Relaxed structures from a DFT study of a vacancy of P in free-standing monolayer phosphorene

They can include metastable forms and reference structures, such as a clean host or a free molecule. Learned potentials proposed many of the starting structures, and made any amorphous part.

A slab (P143, net moment 1 μB), relaxed in r2SCAN+rVV10:
143
Lattice="19.7268 0 0 0 27.5215 0 0 0 18" pbc="T T F"
P 3.395 26.908 7.72
P 1.541 2.662 7.776
P 1.672 25.543 7.831
P 4.857 2.682 7.895
P 5.054 25.471 7.878
P 6.616 27.031 7.903
P 8.161 2.69 7.966
P 11.455 2.703 8.035
P 3.183 4.113 7.99
P 6.509 4.156 7.97
P 9.805 4.165 8.014
P 13.09 4.182 8.045
P 16.362 4.178 8.02
P 19.655 4.16 7.951
P 1.613 7.281 8.049
P 4.882 7.273 8.036
P 8.175 7.281 8.043
P 4.975 21.028 8.043
P 3.33 22.501 8.03
P 6.636 22.486 8.028
P 8.296 25.605 7.99
P 9.911 27.102 8.01
P 0.274 27.235 7.961
P 14.726 2.706 8.079
P 11.464 7.29 8.052
P 14.759 7.287 8.068
P 18.049 7.277 8.06
P 6.527 8.742 8.062
P 19.694 8.745 8.073
P 3.252 8.755 8.06
P 9.818 8.756 8.062
P 13.113 8.758 8.07
P 16.41 8.75 8.08
P 1.633 11.875 8.09
P 4.921 11.879 8.085
P 8.207 11.878 8.085
P 11.497 11.874 8.091
P 14.787 11.87 8.098
P 18.073 11.872 8.097
P 3.277 13.346 8.092
P 6.566 13.349 8.09
P 9.855 13.345 8.095
P 13.145 13.341 8.101
P 16.431 13.341 8.102
P 19.717 13.343 8.097
P 1.655 16.469 8.092
P 4.948 16.469 8.088
P 8.245 16.47 8.094
P 11.536 16.472 8.103
P 14.815 16.471 8.108
P 18.095 16.471 8.104
P 0.013 17.939 8.095
P 3.302 17.936 8.082
P 6.598 17.936 8.085
P 9.892 17.939 8.097
P 13.178 17.945 8.104
P 16.456 17.943 8.108
P 8.289 21.029 8.063
P 1.656 21.065 8.06
P 11.582 21.075 8.091
P 14.863 21.114 8.115
P 18.105 21.08 8.096
P 0.017 22.546 8.077
P 9.92 22.521 8.061
P 13.211 22.567 8.101
P 16.503 22.59 8.107
P 11.587 25.659 8.059
P 14.919 25.749 8.132
P 13.209 27.159 8.092
P 18.013 2.705 8.157
P 16.527 27.285 8.203
P 18.248 25.909 8.256
P 1.223 1.23 9.514
P 3.205 0.218 9.777
P 4.779 1.783 9.935
P 6.482 0.352 9.985
P 8.117 1.843 10.044
P 4.997 24.812 10.022
P 1.717 24.865 9.989
P 9.803 0.406 10.093
P 11.431 1.896 10.131
P 3.221 4.907 10.094
P 6.514 4.934 10.076
P 19.711 4.93 10.058
P 9.803 4.968 10.111
P 13.092 4.996 10.137
P 16.383 4.973 10.115
P 1.61 6.411 10.122
P 4.863 6.387 10.105
P 8.147 6.421 10.117
P 18.063 6.403 10.132
P 11.439 6.453 10.134
P 4.963 20.244 10.146
P 6.63 23.337 10.104
P 3.335 23.371 10.095
P 9.917 23.368 10.141
P 8.261 24.822 10.097
P 13.111 0.457 10.177
P 14.712 1.973 10.202
P 14.748 6.459 10.153
P 3.267 9.563 10.156
P 6.545 9.559 10.156
P 9.832 9.563 10.157
P 13.123 9.563 10.165
P 16.419 9.561 10.173
P 19.707 9.56 10.166
P 1.624 11.031 10.172
P 4.909 11.035 10.168
P 8.189 11.032 10.166
P 11.479 11.033 10.174
P 14.773 11.03 10.181
P 18.065 11.032 10.18
P 0.005 14.171 10.186
P 3.291 14.174 10.181
P 6.579 14.175 10.179
P 9.867 14.171 10.184
P 13.156 14.166 10.19
P 16.444 14.167 10.191
P 1.648 15.643 10.181
P 4.936 15.645 10.177
P 8.226 15.644 10.182
P 11.515 15.639 10.19
P 14.801 15.637 10.194
P 18.088 15.639 10.191
P 0.029 18.781 10.178
P 3.313 18.778 10.164
P 6.607 18.773 10.168
P 9.906 18.774 10.182
P 13.194 18.787 10.188
P 16.47 18.78 10.195
P 8.258 20.239 10.162
P 1.672 20.252 10.155
P 11.547 20.251 10.181
P 14.837 20.26 10.196
P 18.113 20.25 10.184
P 0.077 23.407 10.151
P 13.22 23.409 10.182
P 16.531 23.449 10.192
P 11.551 24.854 10.153
P 14.864 24.894 10.204
P 16.439 0.591 10.28
P 18.054 2.096 10.276
P 18.192 24.915 10.265

A slab (P143, net moment 1 μB), relaxed in r2SCAN+rVV10:
143
Lattice="19.7268 0 0 0 27.5215 0 0 0 18" pbc="T T F"
P 16.331 26.943 7.503
P 1.516 2.55 7.579
P 18.144 2.699 7.597
P 14.67 25.507 7.634
P 18.052 25.571 7.572
P 14.81 2.687 7.75
P 0.028 4.185 7.746
P 13.131 17.923 7.744
P 16.424 17.924 7.739
P 19.714 17.926 7.749
P 11.442 21.033 7.73
P 14.752 21.036 7.709
P 18.068 21.073 7.719
P 13.092 22.495 7.714
P 16.395 22.512 7.71
P 19.707 22.555 7.749
P 13.107 27.063 7.716
P 19.442 27.283 7.72
P 16.48 4.119 7.836
P 14.807 11.845 7.845
P 18.095 11.844 7.841
P 0.011 13.313 7.82
P 3.296 13.313 7.831
P 6.583 13.315 7.832
P 9.877 13.321 7.823
P 13.163 13.317 7.818
P 16.449 13.314 7.814
P 1.631 16.457 7.771
P 4.912 16.457 7.778
P 8.193 16.459 7.775
P 11.484 16.456 7.766
P 14.779 16.454 7.757
P 18.072 16.455 7.759
P 3.27 17.93 7.763
P 6.549 17.932 7.763
P 9.836 17.927 7.757
P 1.619 21.087 7.751
P 4.865 21.12 7.777
P 8.146 21.083 7.761
P 9.811 22.526 7.752
P 3.224 22.595 7.782
P 6.516 22.575 7.792
P 11.429 25.635 7.763
P 8.153 25.671 7.833
P 9.814 27.131 7.839
P 11.507 2.704 7.892
P 13.164 4.164 7.876
P 14.84 7.24 7.913
P 18.119 7.241 7.89
P 0.056 8.687 7.918
P 9.899 8.718 7.944
P 13.19 8.705 7.92
P 16.477 8.715 7.896
P 1.655 11.843 7.863
P 4.941 11.844 7.874
P 11.521 11.848 7.853
P 8.235 11.85 7.86
P 4.825 25.76 7.884
P 9.859 4.172 8.012
P 1.713 7.225 8.02
P 11.54 7.245 7.957
P 8.255 7.253 8.008
P 3.319 8.728 7.964
P 6.614 8.726 7.953
P 1.467 25.937 7.985
P 6.535 27.168 7.956
P 3.213 27.293 7.966
P 8.182 2.743 8.056
P 6.552 4.235 8.147
P 4.96 7.263 8.053
P 4.998 2.67 8.177
P 3.194 3.86 8.587
P 18.507 1.244 9.306
P 16.538 0.223 9.571
P 18.008 24.843 9.71
P 13.252 0.321 9.821
P 14.944 1.766 9.775
P 1.982 2.394 9.751
P 3.254 18.774 9.847
P 6.531 18.78 9.845
P 9.822 18.766 9.84
P 13.123 18.764 9.826
P 16.416 18.772 9.818
P 19.697 18.776 9.828
P 1.612 20.244 9.835
P 8.179 20.241 9.843
P 11.472 20.228 9.823
P 14.766 20.236 9.805
P 18.054 20.245 9.809
P 13.103 23.307 9.806
P 16.394 23.343 9.791
P 19.648 23.385 9.836
P 11.467 24.783 9.844
P 14.734 24.786 9.757
P 11.608 1.805 9.942
P 0.057 4.896 9.92
P 16.498 4.876 9.947
P 18.103 11.049 9.943
P 14.826 11.051 9.949
P 3.282 14.187 9.901
P 6.572 14.186 9.902
P 9.862 14.19 9.894
P 13.151 14.19 9.888
P 16.437 14.186 9.885
P 19.72 14.186 9.891
P 1.636 15.654 9.871
P 4.925 15.654 9.877
P 8.213 15.656 9.873
P 11.505 15.659 9.866
P 14.794 15.657 9.858
P 18.078 15.656 9.859
P 4.887 20.251 9.852
P 9.819 23.32 9.85
P 3.181 23.419 9.881
P 6.502 23.374 9.89
P 8.185 24.802 9.899
P 4.853 24.856 9.931
P 9.935 0.356 9.954
P 13.212 4.931 9.987
P 11.589 6.429 10.05
P 14.873 6.378 9.993
P 18.131 6.357 9.953
P 0.017 9.58 9.986
P 3.307 9.615 10.026
P 6.608 9.618 10.017
P 9.896 9.604 10.006
P 13.183 9.584 9.988
P 16.466 9.575 9.972
P 1.646 11.065 9.972
P 4.956 11.082 9.988
P 8.254 11.08 9.968
P 11.545 11.064 9.959
P 1.529 24.891 9.97
P 6.666 0.294 10.102
P 3.243 0.563 10.05
P 8.283 1.812 10.104
P 9.919 4.985 10.102
P 1.611 6.49 10.144
P 8.304 6.495 10.124
P 5.062 1.794 10.222
P 6.604 5.089 10.226
P 5.029 6.659 10.21
P 3.392 5.248 10.497

A slab (P143, charge +1), relaxed in HSE06:
143
Lattice="19.7035 0 0 0 27.4992 0 0 0 18" pbc="T T F"
P 1.568 2.658 7.626
P 16.3 4.077 7.559
P 3.359 26.873 7.728
P 14.617 2.641 7.849
P 4.848 2.693 7.795
P 19.684 4.196 7.765
P 8.116 2.698 7.867
P 11.37 2.698 7.896
P 3.188 4.132 7.876
P 6.485 4.177 7.885
P 9.746 4.185 7.928
P 13.017 4.179 7.864
P 5.014 25.435 7.921
P 1.642 25.513 7.888
P 6.583 26.985 7.883
P 1.64 7.327 8.049
P 4.897 7.32 8.038
P 8.264 25.557 8.019
P 9.876 27.06 7.985
P 0.275 27.236 7.954
P 18.034 2.746 8.076
P 8.189 7.306 8.076
P 11.465 7.254 8.142
P 18.041 7.264 8.099
P 3.273 8.81 8.125
P 6.55 8.78 8.145
P 11.573 25.638 8.107
P 13.166 27.174 8.119
P 16.377 8.68 8.245
P 19.666 8.747 8.181
P 9.85 8.761 8.18
P 4.964 21.006 8.224
P 8.28 21.017 8.246
P 0.01 22.537 8.232
P 3.318 22.477 8.175
P 6.621 22.466 8.174
P 9.909 22.509 8.213
P 14.803 7.149 8.267
P 13.171 8.633 8.286
P 11.513 11.833 8.326
P 18.059 11.849 8.33
P 1.636 11.865 8.298
P 4.931 11.871 8.287
P 8.219 11.855 8.3
P 3.282 13.332 8.322
P 6.582 13.332 8.321
P 9.875 13.308 8.339
P 19.694 13.326 8.336
P 4.949 16.448 8.338
P 8.245 16.448 8.345
P 1.656 16.45 8.345
P 0.015 17.92 8.337
P 3.303 17.914 8.322
P 6.598 17.912 8.324
P 9.889 17.918 8.337
P 13.168 17.924 8.349
P 1.641 21.05 8.25
P 11.576 21.075 8.282
P 14.848 21.116 8.312
P 18.073 21.08 8.29
P 13.202 22.568 8.26
P 16.478 22.595 8.276
P 14.945 25.866 8.266
P 16.53 27.429 8.332
P 14.782 11.831 8.352
P 13.15 13.305 8.359
P 16.414 13.307 8.357
P 11.53 16.451 8.36
P 14.803 16.453 8.368
P 18.076 16.453 8.362
P 16.44 17.925 8.354
P 18.197 25.994 8.367
P 1.197 1.31 9.404
P 3.155 0.288 9.744
P 16.46 4.706 9.662
P 4.752 1.829 9.842
P 6.437 0.385 9.927
P 8.062 1.876 9.946
P 0.094 4.845 9.89
P 9.744 0.45 10.027
P 11.328 1.973 10.012
P 14.558 2.146 10.034
P 13.013 4.791 10.013
P 3.235 4.876 9.995
P 6.499 4.903 10.001
P 13.022 0.577 10.148
P 9.755 4.885 10.055
P 18.065 6.187 10.074
P 1.643 6.388 10.07
P 4.863 6.36 10.061
P 8.137 6.374 10.106
P 1.709 24.907 10.054
P 4.976 24.851 10.076
P 8.237 24.866 10.146
P 11.431 6.321 10.162
P 3.32 23.409 10.2
P 6.61 23.38 10.21
P 11.527 24.913 10.217
P 17.657 2.783 10.272
P 14.778 6.096 10.283
P 3.283 9.497 10.252
P 6.552 9.49 10.267
P 9.837 9.477 10.295
P 16.427 9.468 10.338
P 19.701 9.48 10.293
P 1.637 10.958 10.342
P 4.921 10.972 10.334
P 8.2 10.956 10.347
P 1.67 20.268 10.346
P 4.958 20.26 10.33
P 8.249 20.26 10.347
P 9.898 23.42 10.254
P 0.066 23.465 10.268
P 13.207 23.485 10.3
P 16.509 23.524 10.323
P 14.848 24.972 10.317
P 16.348 0.932 10.356
P 13.135 9.457 10.368
P 11.493 10.933 10.375
P 14.778 10.931 10.403
P 18.061 10.948 10.377
P 0.013 14.143 10.418
P 3.296 14.142 10.406
P 6.584 14.141 10.405
P 9.871 14.135 10.418
P 13.151 14.138 10.434
P 16.433 14.141 10.433
P 1.656 15.615 10.419
P 4.941 15.613 10.412
P 8.231 15.609 10.419
P 11.511 15.61 10.434
P 14.792 15.611 10.441
P 18.075 15.614 10.434
P 0.028 18.799 10.393
P 3.31 18.794 10.376
P 6.602 18.789 10.38
P 9.898 18.796 10.394
P 13.179 18.808 10.406
P 16.451 18.801 10.413
P 11.537 20.275 10.371
P 14.82 20.281 10.391
P 18.092 20.272 10.377
P 18.171 24.986 10.366

A slab (P143, charge +1), relaxed in HSE06:
143
Lattice="19.7035 0 0 0 27.4992 0 0 0 18" pbc="T T F"
P 16.329 26.955 7.516
P 14.672 25.511 7.617
P 18.05 25.587 7.562
P 18.164 2.721 7.702
P 1.634 16.448 7.741
P 4.913 16.449 7.748
P 8.19 16.449 7.746
P 11.476 16.444 7.737
P 14.765 16.441 7.729
P 18.054 16.444 7.73
P 3.272 17.921 7.73
P 6.55 17.922 7.729
P 9.832 17.916 7.723
P 13.12 17.911 7.711
P 16.408 17.911 7.705
P 19.694 17.916 7.715
P 11.444 21.026 7.692
P 14.748 21.028 7.672
P 1.628 21.074 7.722
P 4.874 21.105 7.746
P 8.152 21.072 7.726
P 18.059 21.061 7.687
P 9.814 22.517 7.72
P 13.092 22.489 7.681
P 16.391 22.503 7.676
P 19.695 22.543 7.724
P 11.44 25.633 7.75
P 13.113 27.067 7.723
P 14.828 2.703 7.809
P 1.621 2.797 7.767
P 1.649 11.845 7.843
P 4.935 11.845 7.849
P 8.222 11.839 7.845
P 11.503 11.833 7.844
P 14.783 11.834 7.84
P 18.067 11.84 7.832
P 0.004 13.312 7.795
P 3.291 13.313 7.799
P 6.579 13.31 7.804
P 9.863 13.307 7.804
P 13.141 13.304 7.801
P 16.422 13.307 7.795
P 3.234 22.579 7.761
P 6.522 22.56 7.764
P 8.168 25.661 7.817
P 9.826 27.126 7.848
P 19.44 27.28 7.78
P 11.521 2.701 7.927
P 16.493 4.143 7.917
P 13.17 4.172 7.923
P 0.008 4.286 7.91
P 14.813 7.231 7.947
P 0.024 8.707 7.917
P 3.308 8.729 7.933
P 6.608 8.713 7.931
P 9.883 8.699 7.942
P 13.166 8.695 7.931
P 16.44 8.714 7.918
P 4.84 25.74 7.883
P 9.864 4.163 8.042
P 1.681 7.249 8.013
P 8.24 7.232 8.01
P 11.524 7.228 7.975
P 18.08 7.245 7.951
P 4.947 7.26 8.029
P 1.481 25.92 8.014
P 6.547 27.15 7.98
P 3.228 27.268 8.001
P 8.206 2.712 8.096
P 6.58 4.208 8.18
P 5.04 2.625 8.259
P 3.268 3.752 8.846
P 18.498 1.224 9.373
P 16.526 0.208 9.597
P 16.392 23.331 9.746
P 14.733 24.772 9.722
P 18.004 24.827 9.683
P 13.258 0.315 9.831
P 14.947 1.762 9.818
P 1.636 15.652 9.83
P 4.923 15.651 9.835
P 8.206 15.652 9.834
P 11.491 15.653 9.828
P 14.775 15.653 9.82
P 18.056 15.654 9.821
P 3.259 18.761 9.801
P 6.537 18.768 9.799
P 9.823 18.757 9.793
P 13.117 18.757 9.779
P 16.403 18.761 9.771
P 19.68 18.763 9.783
P 1.618 20.229 9.792
P 4.893 20.236 9.808
P 8.182 20.23 9.796
P 11.469 20.221 9.774
P 14.758 20.227 9.757
P 18.041 20.233 9.764
P 9.829 23.3 9.811
P 13.107 23.291 9.766
P 19.631 23.357 9.806
P 11.474 24.766 9.812
P 2.009 2.306 9.927
P 1.648 11.08 9.943
P 4.946 11.081 9.948
P 8.236 11.071 9.944
P 11.519 11.059 9.943
P 14.794 11.061 9.939
P 18.072 11.067 9.93
P 3.28 14.185 9.856
P 6.566 14.183 9.861
P 9.851 14.184 9.86
P 13.134 14.185 9.856
P 16.417 14.184 9.851
P 19.698 14.185 9.852
P 6.518 23.345 9.856
P 3.198 23.381 9.854
P 4.866 24.818 9.91
P 8.195 24.777 9.865
P 9.957 0.337 9.966
P 11.619 1.798 9.964
P 13.188 4.936 10.024
P 16.468 4.911 10.019
P 14.834 6.398 10.027
P 18.065 6.432 10.038
P 0.013 9.605 9.967
P 3.298 9.622 9.98
P 6.588 9.613 9.978
P 9.875 9.595 9.989
P 13.159 9.585 9.983
P 16.436 9.592 9.973
P 1.545 24.847 9.971
P 6.709 0.247 10.127
P 3.288 0.48 10.103
P 8.304 1.787 10.137
P 0.026 4.985 10.05
P 9.903 4.984 10.12
P 11.565 6.434 10.066
P 8.289 6.497 10.125
P 1.585 6.57 10.133
P 6.6 5.077 10.239
P 5.015 6.634 10.16
P 5.101 1.728 10.3
P 3.329 5.296 10.484

A slab (P143, charge +1), relaxed in HSE06:
143
Lattice="19.7035 0 0 0 27.4992 0 0 0 18" pbc="T T F"
P 1.522 2.507 7.506
P 4.877 7.215 7.75
P 4.897 2.586 7.822
P 3.165 3.944 7.807
P 19.642 3.994 7.837
P 6.525 4.091 7.794
P 1.611 7.218 7.776
P 8.173 7.239 7.775
P 11.456 7.249 7.791
P 14.751 7.233 7.808
P 18.042 7.216 7.786
P 3.246 8.694 7.751
P 6.517 8.693 7.762
P 9.812 8.721 7.765
P 13.112 8.711 7.781
P 16.404 8.693 7.783
P 19.678 8.691 7.765
P 1.631 11.873 7.785
P 4.914 11.875 7.784
P 8.195 11.872 7.792
P 11.483 11.87 7.801
P 14.771 11.866 7.801
P 18.053 11.87 7.794
P 3.273 13.345 7.806
P 6.557 13.346 7.811
P 9.841 13.34 7.822
P 13.13 13.338 7.825
P 16.411 13.34 7.82
P 19.694 13.342 7.811
P 5.141 25.46 7.81
P 3.603 27.008 7.772
P 8.182 2.631 7.869
P 9.811 4.12 7.858
P 13.083 4.138 7.89
P 16.365 4.08 7.874
P 1.649 16.496 7.866
P 4.935 16.496 7.868
P 8.222 16.497 7.885
P 11.512 16.49 7.893
P 14.794 16.495 7.893
P 18.072 16.495 7.88
P 0.009 17.966 7.9
P 3.292 17.964 7.888
P 6.578 17.965 7.906
P 9.871 17.96 7.931
P 13.153 17.963 7.933
P 16.435 17.967 7.924
P 4.945 21.107 7.933
P 1.63 21.152 7.924
P 3.301 22.591 7.905
P 1.574 26.132 7.932
P 6.682 27.036 7.901
P 14.7 2.648 8.026
P 17.975 2.569 7.983
P 11.454 2.655 7.952
P 8.272 21.057 7.976
P 11.552 21.091 8.022
P 14.825 21.128 8.025
P 18.086 21.152 7.99
P 6.632 22.527 7.986
P 9.902 22.545 8.041
P 0.001 22.647 8.018
P 8.333 25.592 8.029
P 13.177 22.579 8.097
P 16.452 22.621 8.087
P 9.949 27.074 8.057
P 11.605 25.626 8.15
P 13.225 27.113 8.202
P 14.894 25.669 8.29
P 16.435 27.244 8.404
P 18.324 26.163 8.772
P 1.382 0.649 8.96
P 4.841 6.353 9.817
P 3.263 9.535 9.826
P 6.532 9.534 9.836
P 9.822 9.543 9.843
P 19.689 9.537 9.837
P 1.626 11.004 9.845
P 4.899 11.008 9.845
P 3.402 0.204 9.867
P 4.858 1.893 9.935
P -0.002 4.906 9.888
P 3.204 4.874 9.853
P 6.521 4.94 9.856
P 9.797 4.998 9.914
P 13.077 5.023 9.938
P 16.387 4.974 9.916
P 1.615 6.389 9.856
P 8.138 6.445 9.862
P 18.068 6.391 9.867
P 11.431 6.485 9.888
P 14.751 6.46 9.904
P 13.115 9.543 9.855
P 16.41 9.538 9.854
P 8.175 11.005 9.852
P 11.47 11.01 9.864
P 14.765 11.006 9.865
P 18.051 11.008 9.857
P 0.005 14.144 9.898
P 3.282 14.147 9.894
P 6.562 14.145 9.9
P 9.848 14.14 9.91
P 13.14 14.136 9.914
P 16.426 14.139 9.908
P 1.644 15.617 9.922
P 4.923 15.617 9.924
P 8.207 15.612 9.938
P 11.497 15.604 9.945
P 14.784 15.606 9.945
P 18.067 15.611 9.934
P 3.277 23.481 9.95
P 5.011 24.828 9.933
P 6.517 0.399 9.98
P 8.141 1.892 9.981
P 9.874 18.732 10.028
P 13.171 18.741 10.029
P 0.036 18.778 9.985
P 3.289 18.781 9.969
P 6.567 18.766 9.994
P 16.462 18.758 10.016
P 4.93 20.247 9.997
P 8.234 20.209 10.038
P 18.097 20.238 10.034
P 1.662 20.263 9.982
P 1.672 24.993 9.968
P 9.814 0.454 10.102
P 11.415 1.963 10.083
P 11.521 20.202 10.073
P 14.813 20.215 10.068
P 6.606 23.312 10.073
P 9.884 23.314 10.143
P 0.124 23.433 10.109
P 8.249 24.79 10.117
P 19.268 0.17 10.186
P 13.09 0.537 10.24
P 18.038 2.008 10.156
P 14.639 2.112 10.196
P 13.169 23.307 10.213
P 16.464 23.29 10.22
P 11.529 24.786 10.218
P 14.826 24.768 10.326
P 16.291 0.68 10.41
P 18.093 24.744 10.494

A slab (P143, net moment 1 μB), relaxed in HSE06:
143
Lattice="19.7035 0 0 0 27.4992 0 0 0 18" pbc="T T F"
P 3.394 26.89 7.699
P 1.528 2.669 7.801
P 1.675 25.522 7.799
P 4.844 2.691 7.923
P 5.054 25.456 7.851
P 6.608 27.02 7.897
P 0.288 27.221 7.941
P 8.146 2.697 8.002
P 3.17 4.117 8.033
P 6.495 4.161 8.016
P 19.626 4.17 7.997
P 1.658 21.047 8.017
P 4.975 21.011 8.003
P 8.284 21.016 8.028
P 0.022 22.529 8.029
P 3.33 22.483 7.986
P 6.632 22.472 7.99
P 9.911 22.509 8.027
P 8.29 25.597 7.973
P 11.578 25.658 8.047
P 9.901 27.097 8.013
P 11.438 2.711 8.075
P 14.704 2.715 8.117
P 9.789 4.17 8.065
P 13.07 4.19 8.097
P 16.335 4.19 8.065
P 1.607 7.275 8.106
P 4.873 7.267 8.095
P 8.163 7.273 8.106
P 11.447 7.282 8.117
P 14.735 7.281 8.131
P 18.022 7.272 8.117
P 3.245 8.747 8.115
P 6.518 8.734 8.121
P 9.803 8.747 8.125
P 16.384 8.743 8.137
P 19.666 8.738 8.126
P 13.092 8.75 8.131
P 1.629 11.858 8.125
P 4.915 11.86 8.123
P 8.197 11.859 8.126
P 11.481 11.856 8.134
P 14.766 11.854 8.137
P 18.049 11.855 8.132
P 3.273 13.327 8.114
P 6.558 13.329 8.116
P 9.842 13.326 8.122
P 13.126 13.323 8.127
P 16.408 13.323 8.125
P 19.691 13.325 8.118
P 1.654 16.448 8.08
P 4.945 16.447 8.079
P 8.236 16.449 8.088
P 11.521 16.452 8.097
P 14.796 16.451 8.099
P 18.073 16.451 8.092
P 0.014 17.918 8.068
P 3.301 17.914 8.058
P 6.592 17.914 8.064
P 9.881 17.919 8.077
P 13.161 17.925 8.083
P 16.436 17.923 8.084
P 11.57 21.063 8.057
P 14.846 21.102 8.077
P 18.085 21.066 8.051
P 13.197 22.555 8.066
P 16.485 22.576 8.065
P 14.907 25.753 8.118
P 13.196 27.159 8.099
P 17.984 2.72 8.192
P 18.231 25.904 8.233
P 16.514 27.286 8.207
P 1.211 1.202 9.497
P 3.197 0.197 9.753
P 4.762 1.764 9.939
P 1.72 24.838 9.94
P 6.466 0.338 9.976
P 3.334 23.344 10.041
P 4.992 24.787 9.978
P 9.787 0.397 10.094
P 8.098 1.829 10.058
P 3.211 4.899 10.131
P 6.499 4.924 10.116
P 19.682 4.926 10.097
P 4.851 6.378 10.149
P 0.031 18.774 10.132
P 3.311 18.771 10.12
P 6.601 18.766 10.128
P 9.895 18.767 10.144
P 13.18 18.781 10.149
P 1.673 20.243 10.102
P 4.959 20.235 10.096
P 8.25 20.231 10.117
P 11.535 20.244 10.136
P 18.095 20.242 10.13
P 14.822 20.252 10.148
P 6.624 23.314 10.056
P 9.909 23.348 10.098
P 0.082 23.382 10.095
P 13.21 23.39 10.138
P 16.519 23.43 10.14
P 8.252 24.799 10.061
P 11.542 24.833 10.12
P 13.094 0.452 10.183
P 11.413 1.887 10.15
P 14.693 1.969 10.222
P 9.786 4.958 10.155
P 13.073 4.987 10.183
P 16.359 4.969 10.155
P 1.604 6.406 10.166
P 8.13 6.41 10.166
P 11.42 6.443 10.186
P 18.037 6.399 10.176
P 14.725 6.452 10.203
P 3.26 9.562 10.196
P 6.534 9.559 10.199
P 9.818 9.562 10.204
P 13.105 9.564 10.211
P 16.397 9.563 10.214
P 19.681 9.561 10.204
P 1.619 11.032 10.202
P 4.9 11.034 10.2
P 8.176 11.031 10.203
P 11.462 11.033 10.211
P 14.753 11.032 10.215
P 18.041 11.033 10.21
P 0.005 14.173 10.186
P 3.287 14.175 10.181
P 6.57 14.176 10.184
P 9.855 14.173 10.19
P 13.14 14.169 10.195
P 16.424 14.17 10.193
P 1.646 15.644 10.166
P 4.93 15.645 10.165
P 8.215 15.644 10.172
P 11.501 15.64 10.18
P 14.783 15.639 10.182
P 18.067 15.641 10.175
P 16.453 18.774 10.151
P 14.853 24.872 10.167
P 18.18 24.891 10.221
P 16.417 0.587 10.284
P 18.016 2.11 10.301

A slab (P143, net moment 1 μB), relaxed in HSE06:
143
Lattice="19.7035 0 0 0 27.4992 0 0 0 18" pbc="T T F"
P 16.308 26.897 7.524
P 1.494 2.51 7.595
P 18.124 2.691 7.596
P 18.028 25.53 7.621
P 0.035 4.17 7.75
P 14.646 25.467 7.682
P 13.089 27.027 7.746
P 19.404 27.255 7.747
P 14.794 2.683 7.756
P 16.463 4.113 7.835
P 11.424 21.011 7.839
P 14.731 21.012 7.816
P 18.045 21.05 7.828
P 9.795 22.503 7.845
P 13.073 22.471 7.806
P 16.373 22.486 7.801
P 19.681 22.533 7.84
P 11.409 25.603 7.814
P 11.497 2.702 7.902
P 13.152 4.161 7.881
P 18.103 7.248 7.907
P 14.828 7.25 7.929
P 16.464 8.724 7.93
P 1.655 11.852 7.943
P 8.228 11.861 7.938
P 11.51 11.859 7.93
P 14.793 11.855 7.923
P 18.077 11.854 7.92
P 0.014 13.323 7.918
P 3.294 13.322 7.93
P 6.578 13.325 7.93
P 9.868 13.331 7.92
P 13.151 13.326 7.914
P 16.433 13.324 7.911
P 14.762 16.45 7.879
P 1.63 16.452 7.895
P 4.906 16.453 7.902
P 8.183 16.454 7.897
P 11.47 16.452 7.887
P 18.051 16.451 7.882
P 3.266 17.924 7.889
P 6.541 17.926 7.888
P 9.824 17.921 7.88
P 13.115 17.917 7.868
P 16.405 17.918 7.863
P 19.691 17.921 7.874
P 1.615 21.067 7.861
P 4.856 21.1 7.888
P 8.132 21.062 7.87
P 3.217 22.575 7.877
P 6.505 22.554 7.886
P 8.136 25.648 7.888
P 4.813 25.745 7.943
P 9.8 27.103 7.876
P 9.853 4.172 8.019
P 1.714 7.232 8.037
P 8.251 7.267 8.023
P 11.533 7.257 7.973
P 0.061 8.696 7.955
P 3.318 8.738 8
P 6.614 8.743 7.988
P 9.894 8.732 7.977
P 13.181 8.717 7.953
P 4.938 11.854 7.954
P 1.462 25.925 8.038
P 6.524 27.15 8
P 3.207 27.282 8.014
P 8.179 2.742 8.07
P 4.964 7.278 8.07
P 4.996 2.68 8.205
P 6.555 4.236 8.154
P 3.205 3.883 8.601
P 18.484 1.239 9.295
P 16.516 0.22 9.572
P 13.238 0.327 9.831
P 14.93 1.767 9.773
P 1.99 2.424 9.75
P 14.713 24.783 9.805
P 17.979 24.84 9.758
P 11.6 1.813 9.944
P 0.061 4.879 9.909
P 16.481 4.87 9.935
P 18.117 6.344 9.949
P 9.809 18.762 9.95
P 13.106 18.76 9.936
P 16.395 18.769 9.928
P 19.673 18.773 9.94
P 1.608 20.242 9.939
P 8.168 20.237 9.946
P 11.456 20.224 9.926
P 14.746 20.232 9.907
P 18.032 20.242 9.912
P 9.802 23.321 9.922
P 13.084 23.306 9.876
P 16.37 23.34 9.859
P 19.62 23.388 9.904
P 11.45 24.783 9.894
P 9.926 0.368 9.972
P 13.202 4.928 9.98
P 11.583 6.426 10.048
P 14.862 6.372 9.989
P 0.02 9.56 10.021
P 9.889 9.588 10.04
P 13.172 9.567 10.02
P 16.451 9.556 10.005
P 1.648 11.046 10.028
P 11.537 11.047 10.013
P 14.814 11.033 10.003
P 18.085 11.03 9.998
P 4.954 11.063 10.043
P 8.25 11.065 10.024
P 3.279 14.172 9.996
P 6.566 14.172 9.996
P 9.853 14.176 9.988
P 13.137 14.176 9.981
P 16.419 14.173 9.978
P 19.698 14.172 9.986
P 1.635 15.641 9.978
P 4.921 15.641 9.984
P 8.206 15.643 9.979
P 11.493 15.645 9.97
P 14.778 15.644 9.963
P 18.058 15.643 9.966
P 3.249 18.771 9.958
P 6.523 18.776 9.955
P 4.881 20.248 9.956
P 3.171 23.427 9.951
P 6.49 23.378 9.963
P 8.171 24.805 9.953
P 1.519 24.898 10.023
P 4.843 24.86 9.987
P 6.661 0.313 10.128
P 3.243 0.595 10.083
P 8.278 1.827 10.112
P 9.915 4.986 10.096
P 1.609 6.47 10.137
P 8.303 6.496 10.122
P 3.307 9.595 10.06
P 6.606 9.601 10.051
P 5.065 1.819 10.244
P 6.606 5.092 10.219
P 5.033 6.655 10.207
P 3.399 5.23 10.476
